Relaxed structures from a DFT study of the intrinsic stacking fault on (111) in a random zinc-blende CdTe0.5Se0.5 alloy

They can include metastable forms and reference structures, such as a clean host or a free molecule. Learned potentials proposed many of the starting structures, and made any amorphous part.

The alloy (72 Cd, 36 Se and 36 Te atoms), relaxed in r2SCAN:
144
Lattice="13.4555 -7.7685 0 0 15.5371 0 0 -2.5895 21.9828" pbc="T T T"
Cd 2.241 1.254 0.258
Cd 11.08 1.334 0.319
Cd 13.444 5.17 0.337
Cd 6.78 9.104 0.437
Cd 2.235 9.232 0.388
Cd 4.384 -2.534 0.542
Cd 6.694 1.142 0.467
Cd 0.097 5.122 0.466
Cd 4.407 5.133 0.495
Cd 11.346 -6.538 0.594
Cd 8.987 -2.48 0.649
Cd 9.081 5.118 0.561
Te 2.244 1.29 3.087
Te 11.09 1.266 3.142
Se 4.557 -2.537 3.221
Se 6.722 1.23 3.154
Se 4.528 5.163 3.163
Se 8.972 5.177 3.23
Te 13.382 5.217 3.163
Te 2.303 9.112 3.209
Te 6.784 9.113 3.242
Se 11.194 -6.497 3.28
Se 8.942 -2.578 3.314
Te 13.439 -2.644 3.285
Cd 4.578 2.611 3.944
Cd 2.326 -1.35 4.046
Cd 6.736 6.401 4.007
Cd 6.747 -1.273 4.142
Cd 8.816 2.638 4.057
Cd 13.383 2.562 4.105
Cd 2.362 6.422 4.092
Cd 13.392 -5.312 4.221
Cd 9.088 -5.114 4.186
Cd 11.117 -1.327 4.236
Cd 11.083 6.526 4.212
Cd 4.538 10.52 4.214
Se 6.809 -1.396 6.826
Te 4.46 2.553 6.764
Te 6.793 6.564 6.838
Se 13.373 -5.224 6.89
Se 9.016 -5.139 6.872
Se 11.161 -1.352 6.912
Te 2.216 -1.308 6.855
Te 8.949 2.544 6.876
Te 13.396 2.57 6.916
Te 2.224 6.499 6.905
Se 11.167 6.562 6.896
Se 4.599 10.432 6.887
Cd 11.21 -3.89 7.721
Cd 4.638 -0.114 7.665
Cd 2.122 3.803 7.737
Cd 2.347 11.554 7.731
Cd 13.352 -7.734 7.81
Cd 6.82 -3.901 7.796
Cd 8.954 -0.138 7.818
Cd 6.673 3.929 7.79
Cd 11.161 4.054 7.807
Cd 4.51 7.912 7.788
Cd 13.306 -0.084 7.881
Cd 9.067 7.911 7.862
Se 13.339 -7.798 10.489
Se 6.833 -3.914 10.491
Te 11.183 -3.882 10.548
Te 4.532 -0.071 10.472
Se 9.009 -0.049 10.498
Se 11.176 3.917 10.473
Se 9.027 7.838 10.55
Te 2.214 11.611 10.538
Se 13.376 0.015 10.561
Te 2.192 3.89 10.562
Te 6.789 3.909 10.583
Te 4.539 7.842 10.615
Cd 2.123 1.162 11.321
Cd 11.167 1.352 11.292
Cd 13.338 5.21 11.343
Cd 4.624 -2.737 11.385
Cd 6.855 1.226 11.411
Cd 9.095 5.305 11.399
Cd 11.221 -6.529 11.533
Cd 8.894 -2.535 11.503
Cd 13.396 -2.465 11.549
Cd 2.112 8.981 11.529
Cd 6.889 9.146 11.541
Cd 4.498 5.184 11.583
Te 2.175 1.312 14.134
Te 11.23 1.254 14.125
Se 11.171 -6.397 14.211
Te 4.555 -2.715 14.204
Se 8.995 -2.658 14.188
Se 13.419 -2.569 14.217
Te 6.735 1.286 14.228
Te 13.429 5.162 14.175
Te 8.964 5.269 14.231
Se 2.283 8.959 14.202
Se 6.77 9.1 14.229
Se 4.464 5.269 14.255
Cd 2.225 4 14.98
Cd 13.314 -7.713 15.118
Cd 11.223 -3.856 15.081
Cd 8.997 -0.158 15.116
Cd 4.424 -0.059 15.125
Cd 6.625 3.962 15.145
Cd 0.094 7.725 15.079
Cd 4.55 7.824 15.078
Cd 2.232 11.479 15.085
Cd 6.879 -3.941 15.203
Cd 11.183 3.843 15.248
Cd 8.983 7.928 15.155
Se 11.107 -3.912 17.785
Te 2.257 3.918 17.803
Se 6.77 3.974 17.823
Se 4.571 7.802 17.78
Se 8.925 7.797 17.824
Te 13.361 -7.764 17.93
Se 6.794 -3.933 17.875
Te 4.507 -0.022 17.943
Te 8.987 -0.045 17.93
Se 11.165 3.896 17.91
Te 0.028 7.793 17.897
Te 2.259 11.619 17.917
Cd 11.036 -6.403 18.748
Cd 13.296 -2.68 18.679
Cd 8.979 5.246 18.652
Cd 4.593 5.279 18.651
Cd 6.741 9.063 18.683
Cd 6.75 1.476 18.758
Cd 4.637 -2.695 18.865
Cd 8.957 -2.722 18.865
Cd 2.219 1.318 18.889
Cd 11.211 1.408 18.864
Cd 13.342 5.108 18.86
Cd 2.418 8.965 18.854
Te 6.713 -6.364 21.512
Se 4.477 -2.634 21.539
Se 8.92 -2.626 21.537
Te 13.428 -2.582 21.49
Se 11.23 1.305 21.528
Te 9.061 5.148 21.493
Te 4.482 5.192 21.47
Se 2.25 9.153 21.524
Se 0.008 12.911 21.524
Te 11.189 -6.48 21.575
Te 6.751 1.247 21.588
Se 2.255 1.253 21.551

The alloy (72 Cd, 36 Se and 36 Te atoms), relaxed in r2SCAN:
144
Lattice="13.4555 -7.7685 0 0 15.5371 0 2.2426 1.2948 21.982" pbc="T T T"
Cd 2.234 1.253 0.255
Cd 11.085 1.337 0.3
Cd 13.446 5.178 0.324
Cd 2.24 9.24 0.401
Cd 6.702 1.144 0.47
Cd 0.092 5.115 0.46
Cd 4.403 5.124 0.518
Cd 6.776 9.103 0.456
Cd 4.385 13.005 0.521
Cd 9.003 -2.478 0.64
Cd 9.079 5.111 0.56
Cd 11.348 9.002 0.611
Te 2.238 1.287 3.085
Te 11.092 1.26 3.128
Se 6.724 1.228 3.155
Se 4.527 5.157 3.18
Se 8.97 5.173 3.23
Te 13.382 5.216 3.152
Te 2.304 9.112 3.219
Se 4.556 12.998 3.207
Se 8.945 -2.577 3.307
Te 13.437 -2.648 3.28
Se 11.191 9.035 3.291
Te 6.783 9.111 3.258
Cd 4.574 2.6 3.944
Cd 6.736 6.397 4.018
Cd 2.327 14.181 4.042
Cd 6.745 -1.277 4.136
Cd 8.823 2.633 4.052
Cd 13.379 2.562 4.098
Cd 2.357 6.419 4.096
Cd 13.389 -5.312 4.224
Cd 11.117 -1.329 4.235
Cd 11.084 6.517 4.214
Cd 9.089 10.428 4.189
Cd 4.537 10.525 4.219
Se 6.803 -1.389 6.822
Te 4.455 2.551 6.763
Te 6.792 6.566 6.848
Se 13.362 -5.222 6.891
Se 11.161 -1.357 6.912
Te 8.959 2.541 6.87
Te 13.399 2.57 6.91
Te 2.225 6.495 6.909
Se 11.175 6.554 6.898
Se 4.602 10.439 6.892
Se 9.019 10.409 6.876
Te 2.216 14.227 6.852
Cd 11.207 -3.887 7.75
Cd 4.632 -0.111 7.672
Cd 2.114 3.796 7.733
Cd 2.346 11.553 7.735
Cd 8.954 -0.14 7.811
Cd 6.678 3.921 7.774
Cd 11.167 4.047 7.821
Cd 13.357 7.806 7.806
Cd 4.506 7.92 7.793
Cd 9.078 7.916 7.845
Cd 6.823 11.646 7.799
Cd 13.305 -0.084 7.872
Te 4.518 -0.067 10.481
Se 9.01 -0.059 10.491
Se 11.182 3.906 10.487
Se 9.049 7.85 10.531
Se 13.345 7.751 10.486
Te 2.21 11.606 10.541
Se 6.843 11.64 10.493
Te 11.18 -3.881 10.582
Se 13.366 0.011 10.553
Te 2.164 3.872 10.555
Te 6.793 3.887 10.565
Te 4.527 7.854 10.621
Cd 11.16 1.333 11.307
Cd 13.342 5.228 11.334
Cd 2.116 1.159 11.373
Cd 6.859 1.204 11.41
Cd 9.088 5.314 11.357
Cd 4.621 12.801 11.378
Cd 8.897 -2.523 11.545
Cd 4.484 5.166 11.505
Cd 2.083 8.979 11.544
Cd 6.906 9.152 11.503
Cd 13.398 -2.453 11.57
Cd 11.236 9.003 11.561
Te 11.22 1.221 14.146
Se 9.002 -2.627 14.233
Se 13.441 -2.552 14.239
Te 2.173 1.318 14.193
Te 6.748 1.265 14.226
Se 4.441 5.244 14.17
Te 13.429 5.206 14.163
Te 8.933 5.288 14.18
Se 2.226 8.956 14.216
Se 6.795 9.103 14.186
Se 11.206 9.131 14.243
Te 4.555 12.828 14.195
Cd 4.552 7.806 14.924
Cd 2.238 4.016 15.032
Cd 2.22 11.496 15.05
Cd 11.245 -3.849 15.06
Cd 4.438 -0.058 15.147
Cd 11.161 3.855 15.132
Cd 6.596 3.963 15.073
Cd 8.986 -0.132 15.229
Cd 13.518 -0.055 15.185
Cd 13.332 7.825 15.235
Cd 8.995 7.928 15.152
Cd 6.875 11.587 15.181
Se 11.177 -3.879 17.756
Te 4.521 7.799 17.76
Se 9.038 7.875 17.825
Se 9.011 -0.067 17.896
Se 13.364 -0.039 17.858
Te 2.186 3.909 17.865
Te 6.747 3.882 17.901
Te 11.211 3.855 17.943
Se 13.394 7.804 17.9
Te 2.245 11.664 17.879
Se 6.834 11.656 17.854
Te 4.494 -0.025 17.967
Cd 9.023 -2.612 18.696
Cd 13.292 -2.565 18.718
Cd 2.119 8.969 18.692
Cd 6.845 9.125 18.683
Cd 11.228 9.148 18.689
Cd 11.182 1.165 18.848
Cd 2.114 1.26 18.844
Cd 13.446 5.308 18.85
Cd 8.978 5.375 18.76
Cd 4.641 12.832 18.832
Cd 6.874 1.217 18.869
Cd 4.474 5.215 18.893
Te 8.968 -2.484 21.521
Se 2.242 1.268 21.512
Se 6.723 1.263 21.542
Se 11.164 1.26 21.527
Se 4.499 5.137 21.549
Se 13.473 5.195 21.517
Te 11.302 9.035 21.517
Te 2.229 9.069 21.499
Te 6.724 9.065 21.495
Se 4.49 13.035 21.511
Te 13.435 -2.61 21.552
Te 8.986 5.133 21.588

The alloy (72 Cd, 36 Se and 36 Te atoms), relaxed in r2SCAN:
144
Lattice="13.4555 -7.7685 0 0 15.5371 0 -2.2426 1.2948 21.9829" pbc="T T T"
Cd 2.234 1.248 0.277
Cd 11.08 1.344 0.298
Cd -0.018 12.938 0.326
Cd 6.782 9.109 0.44
Cd 2.25 9.234 0.387
Cd 4.397 -2.532 0.522
Cd 6.702 1.144 0.466
Cd 0.104 5.115 0.474
Cd 4.4 5.123 0.509
Cd 11.337 -6.545 0.626
Cd 8.993 -2.474 0.614
Cd 9.077 5.108 0.574
Te 2.243 1.285 3.101
Te 11.093 1.266 3.126
Se 4.563 -2.542 3.206
Se 6.729 1.225 3.151
Se 4.526 5.155 3.173
Se 8.972 5.172 3.24
Te 2.311 9.109 3.209
Te 6.787 9.11 3.244
Te -0.073 12.983 3.154
Se 8.947 -2.574 3.288
Te -0.013 5.119 3.292
Se 11.188 9.034 3.303
Cd 4.584 2.601 3.943
Cd 6.734 6.397 4.011
Cd 2.331 14.174 4.04
Cd 6.751 -1.28 4.135
Cd 8.822 2.632 4.06
Cd 2.362 6.422 4.1
Cd -0.069 10.327 4.094
Cd 9.083 -5.101 4.184
Cd 11.117 -1.326 4.226
Cd -0.065 2.453 4.231
Cd 11.087 6.515 4.223
Cd 4.543 10.52 4.214
Se 6.804 -1.398 6.822
Te 4.465 2.544 6.761
Te 6.786 6.56 6.841
Te 2.216 14.224 6.85
Se 9.005 -5.122 6.87
Se 11.162 -1.348 6.906
Se -0.091 2.546 6.896
Te 8.954 2.547 6.878
Te 2.221 6.496 6.913
Se 11.173 6.559 6.905
Te -0.055 10.342 6.907
Se 4.602 10.433 6.888
Cd 11.201 -3.883 7.727
Cd 4.634 -0.12 7.672
Cd 2.126 3.792 7.723
Cd 2.351 11.552 7.733
Cd 6.811 -3.894 7.818
Cd 8.95 -0.138 7.804
Cd 6.672 3.923 7.795
Cd 11.169 4.049 7.817
Cd 4.505 7.915 7.792
Cd 9.065 7.92 7.832
Cd -0.095 15.573 7.813
Cd -0.152 7.694 7.88
Se 6.818 -3.905 10.516
Te 4.523 -0.079 10.482
Se 9 -0.051 10.483
Te 2.201 3.867 10.545
Se 11.186 3.909 10.483
Se 9.027 7.849 10.516
Te 2.225 11.609 10.54
Se -0.097 15.511 10.492
Te 11.17 -3.881 10.553
Te 6.783 3.892 10.587
Se -0.076 7.801 10.561
Te 4.535 7.848 10.62
Cd 11.151 1.336 11.303
Cd 9.09 5.316 11.345
Cd -0.102 12.981 11.338
Cd 2.132 1.159 11.374
Cd 6.848 1.204 11.42
Cd 4.611 12.809 11.437
Cd 8.885 -2.52 11.514
Cd -0.041 5.303 11.486
Cd 11.226 8.993 11.511
Cd 6.896 9.143 11.536
Cd 4.488 5.185 11.564
Cd 2.116 8.993 11.557
Te 11.191 1.225 14.138
Se 0 5.187 14.149
Se 11.179 -6.416 14.188
Se 8.99 -2.628 14.196
Te 2.187 1.326 14.193
Te 6.724 1.272 14.24
Se 4.439 5.28 14.233
Te 8.939 5.3 14.169
Se 2.279 8.99 14.232
Se 6.79 9.089 14.224
Te -0.008 12.954 14.167
Te 4.535 12.857 14.262
Cd 11.252 -3.853 14.967
Cd 2.225 4.018 15.046
Cd 0.084 7.693 15.021
Cd 11.16 3.868 15.129
Cd 6.613 3.974 15.069
Cd 4.559 7.826 15.062
Cd 6.879 -3.951 15.166
Cd 8.958 -0.15 15.219
Cd 4.429 -0.025 15.238
Cd 9.005 7.924 15.185
Cd 2.215 11.504 15.154
Cd -0.145 15.605 15.158
Te 11.162 -3.878 17.816
Te 0.028 7.779 17.831
Se 4.566 7.857 17.76
Se 2.308 11.642 17.837
Se 6.711 11.637 17.832
Se 8.862 -0.069 17.888
Se 4.5 -0.048 17.906
Te 2.279 3.893 17.88
Te 6.727 3.88 17.895
Te 11.208 3.897 17.94
Se 8.945 7.826 17.86
Te -0.01 15.525 17.971
Cd 4.51 12.923 18.645
Cd 11.065 1.186 18.706
Cd 2.387 9.11 18.663
Cd 6.751 9.103 18.68
Cd 8.838 -2.59 18.759
Cd 6.682 1.189 18.826
Cd 8.946 5.339 18.836
Cd 4.503 5.382 18.763
Cd 2.369 1.237 18.873
Cd -0.014 5.174 18.894
Cd 11.084 9.045 18.879
Cd 0.154 12.844 18.854
Te 4.479 -2.485 21.486
Se 2.233 1.266 21.546
Se 6.678 1.27 21.51
Te 11.196 1.299 21.514
Se 8.977 5.202 21.507
Te 6.818 9.021 21.512
Se 11.209 9.036 21.536
Te 2.251 9.061 21.48
Se 0.008 13.042 21.527
Te 8.962 -2.617 21.582
Se 0.012 5.124 21.551
Te 4.502 5.134 21.587

The alloy (72 Cd, 36 Se and 36 Te atoms), relaxed in r2SCAN:
144
Lattice="13.4555 -7.7685 0 0 15.5371 0 2.2426 1.2948 21.9822" pbc="T T T"
Cd 2.237 1.283 0.263
Cd 11.091 1.325 0.302
Cd 13.414 5.175 0.274
Cd 6.685 1.115 0.449
Cd 0.151 5.156 0.425
Cd 2.286 9.282 0.432
Cd 4.427 5.144 0.514
Cd 6.759 9.101 0.461
Cd 4.381 12.986 0.526
Cd 9.042 5.089 0.581
Cd 11.338 9.01 0.613
Cd 9.012 -2.493 0.655
Se 6.724 1.22 3.141
Te 2.245 1.301 3.091
Te 11.101 1.26 3.131
Te 13.377 5.218 3.114
Se 4.539 5.16 3.172
Se 8.965 5.16 3.246
Te 2.322 9.13 3.239
Se 4.556 12.995 3.209
Se 8.951 -2.582 3.318
Te 13.454 -2.638 3.252
Se 11.192 9.039 3.295
Te 6.776 9.11 3.264
Cd 4.587 2.604 3.945
Cd 6.741 6.398 4.028
Cd 2.318 14.183 4.018
Cd 6.748 -1.28 4.133
Cd 8.82 2.616 4.058
Cd 13.383 2.576 4.093
Cd 2.367 6.425 4.082
Cd 13.391 -5.297 4.216
Cd 11.133 -1.333 4.225
Cd 11.089 6.515 4.203
Cd 9.085 10.422 4.195
Cd 4.55 10.536 4.252
Se 6.805 -1.402 6.819
Te 4.463 2.55 6.764
Te 2.211 14.227 6.832
Se 13.366 -5.215 6.884
Se 11.167 -1.356 6.902
Te 8.954 2.537 6.878
Te 13.399 2.581 6.906
Te 2.226 6.497 6.893
Te 6.787 6.554 6.855
Se 11.171 6.559 6.888
Se 4.601 10.441 6.919
Se 9.011 10.404 6.881
Cd 11.205 -3.887 7.736
Cd 4.632 -0.12 7.653
Cd 2.121 3.802 7.727
Cd 2.343 11.564 7.747
Cd 8.954 -0.149 7.803
Cd 6.677 3.915 7.804
Cd 11.164 4.054 7.813
Cd 13.356 7.809 7.793
Cd 4.503 7.913 7.791
Cd 9.068 7.91 7.844
Cd 6.824 11.642 7.827
Cd 13.311 -0.077 7.856
Te 4.53 -0.071 10.462
Se 9.015 -0.069 10.483
Se 13.388 0.025 10.535
Te 2.181 3.892 10.55
Se 11.187 3.921 10.48
Se 9.017 7.837 10.529
Se 13.349 7.761 10.474
Se 6.835 11.625 10.523
Te 11.171 -3.884 10.564
Te 6.792 3.888 10.597
Te 4.519 7.833 10.617
Te 2.217 11.623 10.555
Cd 2.134 1.173 11.327
Cd 11.169 1.338 11.26
Cd 13.345 5.242 11.337
Cd 6.866 1.195 11.405
Cd 9.093 5.309 11.377
Cd 4.625 12.813 11.403
Cd 8.896 -2.53 11.546
Cd 13.39 -2.449 11.521
Cd 2.107 8.994 11.54
Cd 11.211 8.991 11.515
Cd 6.871 9.127 11.527
Cd 4.49 5.169 11.561
Te 11.245 1.226 14.087
Te 2.208 1.34 14.139
Se 8.987 -2.647 14.233
Se 13.419 -2.546 14.186
Te 6.743 1.242 14.218
Se 4.45 5.248 14.229
Te 13.416 5.21 14.167
Te 8.962 5.284 14.203
Se 2.262 8.988 14.211
Se 6.753 9.068 14.211
Se 11.146 9.106 14.188
Te 4.564 12.87 14.222
Cd 13.325 -5.097 14.96
Cd 2.192 6.44 15.031
Cd 11.192 -1.403 15.123
Cd 13.549 2.526 15.065
Cd 9.026 2.615 15.111
Cd 4.488 2.723 15.089
Cd 6.612 6.546 15.121
Cd 4.487 10.203 15.097
Cd 8.942 10.346 15.092
Cd 2.277 14.249 15.139
Cd 11.218 6.637 15.229
Cd 6.857 -1.385 15.259
Te 13.359 -5.159 17.79
Se 11.154 -1.337 17.81
Te 2.266 6.487 17.847
Se 6.74 6.536 17.809
Se 4.579 10.37 17.783
Se 8.941 10.362 17.777
Se 6.781 -1.389 17.921
Te 4.531 2.597 17.925
Te 8.978 2.562 17.926
Te 13.429 2.589 17.887
Se 11.135 6.53 17.888
Te 2.246 14.209 17.962
Cd 6.753 9.077 18.624
Cd 9.004 -2.656 18.694
Cd 8.925 5.281 18.72
Cd 11.065 9.053 18.736
Cd 2.4 9.17 18.703
Cd 13.339 -2.521 18.766
Cd 4.624 5.272 18.847
Cd 13.276 5.252 18.845
Cd 4.604 12.859 18.79
Cd 6.747 1.107 18.873
Cd 11.213 1.115 18.869
Cd 2.18 1.354 18.873
Te 8.975 -2.488 21.523
Se 6.689 1.237 21.547
Se 11.171 1.241 21.546
Se 2.245 1.291 21.537
Se 4.544 5.156 21.513
Se 13.423 5.181 21.512
Te 2.283 9.13 21.512
Te 6.719 9.071 21.454
Se 4.481 13.055 21.477
Te 13.475 -2.589 21.589
Te 8.973 5.103 21.558
Te 11.284 9.016 21.557

The alloy (72 Cd, 36 Se and 36 Te atoms), relaxed in r2SCAN:
144
Lattice="13.4555 -7.7685 0 0 15.5371 0 -2.2426 1.2948 21.9808" pbc="T T T"
Cd 2.194 1.289 0.267
Cd 11.097 1.325 0.273
Cd 13.37 5.202 0.335
Cd 2.245 9.276 0.389
Cd 6.697 1.116 0.484
Cd 0.121 5.127 0.484
Cd 4.414 5.129 0.479
Cd 6.809 9.104 0.474
Cd 4.373 13.009 0.489
Cd 11.339 -6.536 0.633
Cd 9.03 -2.512 0.619
Cd 9.083 5.104 0.577
Te 2.23 1.299 3.093
Te 11.099 1.266 3.109
Se 4.555 -2.541 3.183
Se 6.722 1.217 3.166
Se 4.53 5.152 3.151
Se 8.971 5.168 3.24
Te 2.305 9.131 3.21
Te -0.093 12.995 3.159
Se 8.958 -2.585 3.292
Te -0.012 5.127 3.292
Se 11.187 9.039 3.308
Te 6.789 9.108 3.274
Cd 4.576 2.604 3.946
Cd 6.731 6.388 4.013
Cd 2.327 14.181 4.019
Cd 6.75 -1.296 4.125
Cd 8.825 2.622 4.053
Cd 2.372 6.433 4.071
Cd -0.079 10.338 4.1
Cd 9.087 -5.103 4.206
Cd 11.118 -1.319 4.226
Cd -0.069 2.463 4.237
Cd 11.073 6.522 4.233
Cd 4.539 10.532 4.219
Se 6.805 -1.403 6.813
Te 4.465 2.552 6.765
Te 6.794 6.555 6.843
Te 2.214 14.228 6.833
Se 9.013 -5.129 6.889
Se 11.166 -1.356 6.903
Te 8.956 2.538 6.874
Se -0.087 2.555 6.9
Te 2.228 6.503 6.885
Se 11.168 6.558 6.912
Te -0.055 10.345 6.913
Se 4.599 10.442 6.893
Cd 11.206 -3.885 7.746
Cd 4.634 -0.119 7.655
Cd 2.127 3.811 7.723
Cd 2.347 11.563 7.743
Cd 6.816 -3.896 7.818
Cd 8.954 -0.148 7.799
Cd 6.681 3.921 7.801
Cd 11.164 4.047 7.82
Cd 4.509 7.916 7.773
Cd -0.096 15.577 7.798
Cd -0.145 7.687 7.864
Cd 9.066 7.914 7.855
Se 6.828 -3.911 10.514
Te 4.52 -0.069 10.465
Se 9.015 -0.071 10.478
Te 2.187 3.903 10.546
Se 11.182 3.91 10.485
Se -0.075 7.783 10.545
Se 9.023 7.843 10.539
Se -0.111 15.534 10.476
Te 11.171 -3.891 10.573
Te 6.794 3.896 10.596
Te 4.525 7.837 10.599
Te 2.21 11.626 10.553
Cd 2.123 1.187 11.323
Cd 11.165 1.33 11.282
Cd -0.121 13.014 11.329
Cd 6.865 1.198 11.384
Cd 9.098 5.314 11.38
Cd 4.621 12.813 11.403
Cd 8.891 -2.534 11.537
Cd -0.065 5.307 11.533
Cd 2.109 8.989 11.518
Cd 11.217 8.99 11.546
Cd 6.871 9.13 11.523
Cd 4.494 5.18 11.564
Te 11.242 1.226 14.112
Te 2.184 1.358 14.134
Se 11.159 -6.433 14.223
Se 8.995 -2.658 14.222
Te 6.752 1.244 14.196
Se -0.033 5.2 14.199
Se 4.453 5.255 14.231
Te 8.978 5.302 14.208
Se 2.272 8.979 14.187
Se 6.76 9.066 14.205
Te 4.57 12.861 14.222
Te -0.064 13.003 14.155
Cd 4.486 2.712 15.048
Cd 2.183 6.438 15.027
Cd 0.118 10.317 15.013
Cd 11.199 -1.42 15.124
Cd 2.274 -1.282 15.086
Cd 9.013 2.637 15.11
Cd -0.136 2.67 15.057
Cd 6.621 6.546 15.123
Cd 4.492 10.185 15.092
Cd 8.946 10.339 15.096
Cd 6.874 -1.381 15.233
Cd 11.21 6.647 15.303
Se 11.165 -1.379 17.809
Te 2.258 6.487 17.844
Se 6.747 6.537 17.811
Se 4.593 10.332 17.779
Te 0.023 10.402 17.83
Se 8.934 10.35 17.781
Se 6.807 -1.385 17.893
Te -0.099 2.598 17.899
Te 4.526 2.574 17.878
Te 8.949 2.588 17.925
Te 2.257 14.217 17.903
Se 11.132 6.544 17.969
Cd 8.995 -2.677 18.706
Cd 11.248 1.134 18.677
Cd 6.765 9.065 18.668
Cd 2.4 9.165 18.714
Cd 4.613 12.849 18.688
Cd 4.627 5.244 18.782
Cd -0.092 5.265 18.841
Cd 8.908 5.291 18.789
Cd 11.027 9.074 18.836
Cd 6.725 1.1 18.87
Cd 2.224 1.318 18.905
Cd -0.133 13.041 18.853
Te 9.006 -2.627 21.542
Te 4.49 -2.492 21.522
Se 6.68 1.239 21.547
Te 11.232 1.3 21.494
Se 0.015 5.157 21.508
Se 8.957 5.183 21.471
Te 6.831 9.017 21.507
Te 2.256 9.092 21.525
Se 11.19 9.053 21.503
Se -0.062 13.088 21.527
Se 2.194 1.288 21.573
Te 4.521 5.102 21.602

The alloy (72 Cd, 36 Se and 36 Te atoms), relaxed in r2SCAN:
144
Lattice="13.4555 -7.7685 0 0 15.5371 0 0 -2.5895 21.9805" pbc="T T T"
Cd 2.236 1.263 0.233
Cd 13.402 5.193 0.297
Cd 11.08 1.304 0.361
Cd 0.112 5.152 0.431
Cd 2.262 9.291 0.398
Cd 4.402 -2.513 0.548
Cd 6.697 1.085 0.491
Cd 4.414 5.122 0.487
Cd 9.069 5.079 0.513
Cd 6.793 9.125 0.471
Cd 11.333 -6.528 0.646
Cd 9.005 -2.48 0.624
Te 2.245 1.29 3.067
Te 13.367 5.221 3.132
Se 4.56 -2.535 3.224
Se 6.724 1.208 3.171
Te 11.091 1.258 3.172
Se 4.536 5.15 3.154
Se 8.967 5.163 3.196
Te 2.311 9.128 3.217
Se 11.192 -6.498 3.318
Se 8.951 -2.58 3.296
Te 13.447 -2.641 3.256
Te 6.786 9.116 3.272
Cd 4.578 2.599 3.943
Cd 2.314 -1.352 4.024
Cd 6.742 6.39 3.999
Cd 8.81 2.638 4.061
Cd 13.387 2.576 4.102
Cd 2.369 6.424 4.066
Cd 13.404 -5.302 4.215
Cd 9.088 -5.102 4.203
Cd 6.757 -1.291 4.155
Cd 11.126 -1.345 4.237
Cd 11.07 6.508 4.209
Cd 4.54 10.528 4.235
Se 6.81 -1.401 6.835
Te 2.21 -1.305 6.836
Te 4.458 2.551 6.764
Te 6.789 6.552 6.831
Se 13.37 -5.216 6.884
Se 9.013 -5.126 6.887
Se 11.169 -1.359 6.911
Te 8.952 2.546 6.881
Te 13.404 2.581 6.915
Te 2.229 6.497 6.88
Se 11.162 6.555 6.892
Se 4.601 10.443 6.906
Cd 11.211 -3.89 7.743
Cd 4.632 -0.118 7.657
Cd 2.121 3.807 7.732
Cd 2.349 11.568 7.746
Cd 13.349 -7.73 7.79
Cd 6.82 -3.897 7.832
Cd 8.962 -0.141 7.805
Cd 6.671 3.921 7.803
Cd 11.166 4.051 7.821
Cd 4.508 7.913 7.772
Cd 9.06 7.913 7.839
Cd 13.317 -0.08 7.857
Se 13.335 -7.786 10.47
Se 6.831 -3.909 10.527
Te 4.526 -0.076 10.465
Se 9.026 -0.068 10.484
Se 13.393 0.015 10.537
Se 11.188 3.913 10.488
Se 9.008 7.841 10.524
Te 11.175 -3.886 10.57
Te 2.175 3.892 10.556
Te 6.785 3.883 10.596
Te 4.523 7.837 10.599
Te 2.22 11.63 10.553
Cd 2.12 1.165 11.31
Cd 11.182 1.331 11.275
Cd 13.344 5.236 11.347
Cd 4.625 -2.724 11.422
Cd 6.87 1.186 11.395
Cd 9.089 5.31 11.359
Cd 11.203 -6.548 11.518
Cd 8.897 -2.53 11.542
Cd 13.387 -2.452 11.548
Cd 2.111 8.998 11.522
Cd 6.865 9.131 11.532
Cd 4.487 5.179 11.552
Te 11.268 1.216 14.104
Te 2.19 1.327 14.12
Se 11.142 -6.423 14.191
Te 4.567 -2.677 14.243
Se 8.992 -2.65 14.229
Se 13.41 -2.541 14.214
Te 6.758 1.217 14.207
Te 13.426 5.206 14.177
Se 4.449 5.267 14.219
Te 8.968 5.298 14.183
Se 2.266 9.003 14.192
Se 6.747 9.085 14.217
Cd 13.325 -5.098 14.975
Cd 4.487 2.716 14.995
Cd 2.188 6.467 15.02
Cd 8.94 -5.185 15.103
Cd 9.035 2.625 15.062
Cd 6.622 6.561 15.109
Cd 4.476 10.194 15.132
Cd 0.112 10.296 15.093
Cd 11.172 -1.407 15.167
Cd 2.285 -1.289 15.158
Cd 11.227 6.642 15.219
Cd 6.868 -1.411 15.279
Se 8.929 -5.168 17.791
Te 13.36 -5.18 17.805
Te 4.529 2.587 17.821
Te 2.269 6.546 17.835
Se 6.771 6.564 17.794
Se 4.551 10.336 17.825
Se 6.788 -1.43 17.943
Se 11.106 -1.349 17.857
Te 8.981 2.579 17.873
Se 11.152 6.542 17.876
Te 0.004 10.362 17.921
Te 2.265 -1.332 17.981
Cd 11.04 -6.483 18.748
Cd 13.357 -2.511 18.693
Cd 4.635 5.256 18.709
Cd 8.946 5.285 18.698
Cd 6.751 9.092 18.666
Cd 4.606 -2.716 18.822
Cd 8.981 -2.691 18.819
Cd 6.742 1.11 18.762
Cd 11.206 1.145 18.833
Cd 2.22 1.362 18.86
Cd 13.28 5.268 18.854
Cd 2.394 9.182 18.865
Te 6.723 -6.355 21.503
Se 4.471 -2.633 21.507
Se 8.933 -2.627 21.506
Se 11.222 1.248 21.504
Se 2.26 1.265 21.525
Te 9.06 5.146 21.534
Te 0.006 5.238 21.505
Te 4.496 5.2 21.522
Se 13.433 5.18 21.521
Se 2.245 9.216 21.533
Te 11.21 -6.494 21.572
Te 6.734 1.172 21.59
